Relaxed point defects in Au2In3 (P63/mmc)

Each is one defect in a periodic cell, named by the atoms that it adds and removes. Nearby atoms may have rearranged, and its site needn't be the most stable one. Unless it was free, the lattice is the bulk crystal's, which may come from another functional.

One interstitial H atom (Au12HIn18), relaxed in r2SCAN with the lattice free:
31
Lattice="-0.0793 -7.6948 0 6.7034 -3.779 0 -0.0001 -0.0001 13.5359" pbc="T T T"
In 4.454 -2.569 0.848
In 2.197 -6.393 0.89
In 0.014 -2.612 0.89
Au 6.561 -9.002 1.904
Au 4.472 -5.165 1.93
Au 2.215 -1.255 1.93
In 4.341 -7.687 3.369
H 0.823 -4.666 3.369
In 6.669 -3.887 3.369
In 2.586 -3.648 3.369
Au 6.561 -9.002 4.834
Au 4.472 -5.165 4.807
Au 2.215 -1.255 4.807
In 2.197 -6.393 5.848
In 0.014 -2.612 5.848
In 4.454 -2.569 5.889
In 6.635 -8.959 7.714
In 4.436 -5.148 7.703
In 2.212 -1.295 7.703
Au 2.194 -6.418 8.735
Au -0.009 -2.602 8.735
Au 4.474 -2.558 8.737
In 4.444 -7.668 10.137
In 2.242 -3.846 10.137
In 0.033 -0.029 10.137
Au 2.194 -6.418 11.538
Au -0.009 -2.602 11.538
Au 4.474 -2.558 11.536
In 6.635 -8.959 12.559
In 4.436 -5.148 12.57
In 2.212 -1.295 12.57
